Relaxed crystal structures

SrSb2O4 (C2), relaxed in r2SCAN+rVV10:
{"group": "C2", "cell": {"a": 7.719, "b": 7.339, "c": 5.491, "beta": 126.07}, "sites": [["Sr", "2a", 0, 0.125, 0], ["Sb", "2a", 0, 0.632, 0], ["Sb", "2b", 0, 0.4021, 0.5], ["O", "4c", 0.1876, 0.457, 0.9797], ["O", "4c", 0.1884, 0.5698, 0.4796]]}

LiSbO2 (C2/c), relaxed in r2SCAN+rVV10:
{"group": "C2/c", "cell": {"a": 6.956, "b": 8.648, "c": 5.254, "beta": 130.38}, "sites": [["Li", "4e", 0, 0.0475, 0.25], ["Sb", "4e", 0, 0.6074, 0.25], ["O", "8f", 0.2305, 0.4647, 0.2623]]}

LiSbO2 (C2/c), relaxed in r2SCAN+rVV10:
{"group": "C2/c", "cell": {"a": 8.131, "b": 7.26, "c": 5.679, "beta": 139.32}, "sites": [["Li", "4e", 0, 0.1897, 0.25], ["Sb", "4e", 0, 0.6099, 0.25], ["O", "8f", 0.2008, 0.4193, 0.3057]]}
